Relaxed crystal structures

ZrTa2C3 (Immm), relaxed in r2SCAN+rVV10:
{"group": "Immm", "cell": {"a": 3.199, "b": 4.533, "c": 9.61}, "sites": [["Zr", "2a", 0, 0, 0], ["Ta", "4i", 0, 0, 0.3348], ["C", "2d", 0.5, 0, 0.5], ["C", "4j", 0.5, 0, 0.1728]]}

Ta3InC2 (P63/mmc), relaxed in r2SCAN+rVV10:
{"group": "P6_3/mmc", "cell": {"a": 3.112, "c": 19.843}, "sites": [["Ta", "2a", 0, 0, 0], ["Ta", "4f", "1/3", "2/3", 0.1283], ["In", "2b", 0, 0, 0.25], ["C", "4f", "1/3", "2/3", 0.5658]]}

HfTa3Sn2C3 (P3m1), relaxed in r2SCAN+rVV10:
{"group": "P3m1", "cell": {"a": 3.208, "c": 14.808}, "sites": [["Sn", "1b", "1/3", "2/3", 0.0951], ["Ta", "1a", 0, 0, 0.249], ["C", "1c", "2/3", "1/3", 0.3304], ["Hf", "1b", "1/3", "2/3", 0.4219], ["C", "1a", 0, 0, 0.5158], ["Ta", "1c", "2/3", "1/3", 0.6023], ["C", "1b", "1/3", "2/3", 0.6873], ["Ta", "1a", 0, 0, 0.7663], ["Sn", "1c", "2/3", "1/3", 0.9219]]}

HfTa3C3Bi2 (P3m1), relaxed in r2SCAN+rVV10:
{"group": "P3m1", "cell": {"a": 3.234, "c": 16.3}, "sites": [["Bi", "1b", "1/3", "2/3", 0.0951], ["Ta", "1a", 0, 0, 0.2438], ["C", "1c", "2/3", "1/3", 0.314], ["Hf", "1b", "1/3", "2/3", 0.3993], ["C", "1a", 0, 0, 0.4823], ["Ta", "1c", "2/3", "1/3", 0.5604], ["C", "1b", "1/3", "2/3", 0.6382], ["Ta", "1a", 0, 0, 0.7073], ["Bi", "1c", "2/3", "1/3", 0.8577]]}

Ta3MoGa2C3 (R3m), relaxed in r2SCAN+rVV10:
{"group": "R3m", "cell": {"a": 3.116, "c": 42.61}, "sites": [["Ga", "3a", 0, 0, 0.6969], ["Mo", "3a", 0, 0, 0.0795], ["C", "3a", 0, 0, 0.4382], ["Ta", "3a", 0, 0, 0.8015], ["C", "3a", 0, 0, 0.1659], ["Ta", "3a", 0, 0, 0.5311], ["C", "3a", 0, 0, 0.8943], ["Ta", "3a", 0, 0, 0.2555], ["Ga", "3a", 0, 0, 0.6398]]}

TiTaPb (P4/nmm), relaxed in r2SCAN:
{"group": "P4/nmm", "origin": 2, "cell": {"a": 3.291, "c": 12.192}, "sites": [["Ta", "2c", 0.25, 0.25, 0.0658], ["Ti", "2c", 0.25, 0.25, 0.8063], ["Pb", "2c", 0.25, 0.25, 0.3649]]}

Ta2In (P4/nmm), relaxed in r2SCAN+rVV10:
{"group": "P4/nmm", "origin": 2, "cell": {"a": 3.544, "c": 9.248}, "sites": [["Ta", "2c", 0.25, 0.25, 0.087], ["Ta", "2c", 0.25, 0.25, 0.7727], ["In", "2c", 0.25, 0.25, 0.4107]]}

KTa3InSb4 (P6/mmm), relaxed in r2SCAN:
{"group": "P6/mmm", "cell": {"a": 5.848, "c": 9.064}, "sites": [["K", "1a", 0, 0, 0], ["Ta", "3g", 0.5, 0, 0.5], ["In", "1b", 0, 0, 0.5], ["Sb", "4h", "1/3", "2/3", 0.2457]]}

Zr2Ta2SnC3Sb (P3m1), relaxed in r2SCAN+rVV10:
{"group": "P3m1", "cell": {"a": 3.227, "c": 16.084}, "sites": [["Sn", "1b", "1/3", "2/3", 0.0905], ["Zr", "1a", 0, 0, 0.25], ["C", "1c", "2/3", "1/3", 0.3315], ["Ta", "1b", "1/3", "2/3", 0.408], ["C", "1a", 0, 0, 0.4891], ["Ta", "1c", "2/3", "1/3", 0.5695], ["C", "1b", "1/3", "2/3", 0.6462], ["Zr", "1a", 0, 0, 0.7283], ["Sb", "1c", "2/3", "1/3", 0.8816]]}

Zr2Ta2SnC3Sb (R3m), relaxed in r2SCAN+rVV10:
{"group": "R3m", "cell": {"a": 3.226, "c": 48.773}, "sites": [["Sn", "3a", 0, 0, 0.6985], ["Zr", "3a", 0, 0, 0.0845], ["C", "3a", 0, 0, 0.4447], ["Ta", "3a", 0, 0, 0.8033], ["C", "3a", 0, 0, 0.1632], ["Ta", "3a", 0, 0, 0.5231], ["C", "3a", 0, 0, 0.8818], ["Zr", "3a", 0, 0, 0.242], ["Sb", "3a", 0, 0, 0.6261]]}

HfTa3Ge2C3 (P3m1), relaxed in r2SCAN+rVV10:
{"group": "P3m1", "cell": {"a": 3.16, "c": 13.955}, "sites": [["Ge", "1b", "1/3", "2/3", 0.074], ["Ta", "1a", 0, 0, 0.2227], ["C", "1c", "2/3", "1/3", 0.3096], ["Hf", "1b", "1/3", "2/3", 0.4078], ["C", "1a", 0, 0, 0.5082], ["Ta", "1c", "2/3", "1/3", 0.6003], ["C", "1b", "1/3", "2/3", 0.6918], ["Ta", "1a", 0, 0, 0.7772], ["Ge", "1c", "2/3", "1/3", 0.9276]]}

Hf2Ta5Ge2C6 (P-3m1), relaxed in r2SCAN+rVV10:
{"group": "P-3m1", "cell": {"a": 3.181, "c": 21.648}, "sites": [["Ta", "1a", 0, 0, 0], ["C", "2d", "2/3", "1/3", 0.0591], ["Hf", "2d", "1/3", "2/3", 0.1212], ["C", "2c", 0, 0, 0.1853], ["Ta", "2d", "2/3", "1/3", 0.2446], ["C", "2d", "1/3", "2/3", 0.3036], ["Ta", "2c", 0, 0, 0.3575], ["Ge", "2d", "2/3", "1/3", 0.4539]]}

Ti2Ta5Ge2C6 (P-3m1), relaxed in r2SCAN:
{"group": "P-3m1", "cell": {"a": 3.126, "c": 21.418}, "sites": [["Ta", "1a", 0, 0, 0], ["C", "2d", "2/3", "1/3", 0.0604], ["Ti", "2d", "1/3", "2/3", 0.1173], ["C", "2c", 0, 0, 0.177], ["Ta", "2d", "2/3", "1/3", 0.237], ["C", "2d", "1/3", "2/3", 0.2975], ["Ta", "2c", 0, 0, 0.3541], ["Ge", "2d", "2/3", "1/3", 0.4526]]}

Hf2Ta5Ge2C6 (R-3m), relaxed in r2SCAN+rVV10:
{"group": "R-3m", "cell": {"a": 3.194, "c": 65.369}, "sites": [["Ta", "3a", 0, 0, 0], ["C", "6c", 0, 0, 0.3528], ["Hf", "6c", 0, 0, 0.7069], ["C", "6c", 0, 0, 0.0611], ["Ta", "6c", 0, 0, 0.4141], ["C", "6c", 0, 0, 0.7669], ["Ta", "6c", 0, 0, 0.1178], ["Ge", "6c", 0, 0, 0.4815]]}

Hf3Ta6Ge2C7 (P3m1), relaxed in r2SCAN+rVV10:
{"group": "P3m1", "cell": {"a": 3.168, "c": 26.872}, "sites": [["Ge", "1b", "1/3", "2/3", 0.038], ["Ta", "1a", 0, 0, 0.1153], ["C", "1c", "2/3", "1/3", 0.1604], ["Hf", "1b", "1/3", "2/3", 0.2115], ["C", "1a", 0, 0, 0.2633], ["Ta", "1c", "2/3", "1/3", 0.3111], ["C", "1b", "1/3", "2/3", 0.359], ["Ta", "1a", 0, 0, 0.4037], ["Ta", "1c", "2/3", "1/3", 0.4939], ["C", "1b", "1/3", "2/3", 0.5378], ["Hf", "1a", 0, 0, 0.5899], ["C", "1c", "2/3", "1/3", 0.6416], ["Ta", "1b", "1/3", "2/3", 0.688], ["C", "1a", 0, 0, 0.7354], ["Hf", "1c", "2/3", "1/3", 0.7875], ["C", "1b", "1/3", "2/3", 0.8386], ["Ta", "1a", 0, 0, 0.8832], ["Ge", "1c", "2/3", "1/3", 0.9609]]}
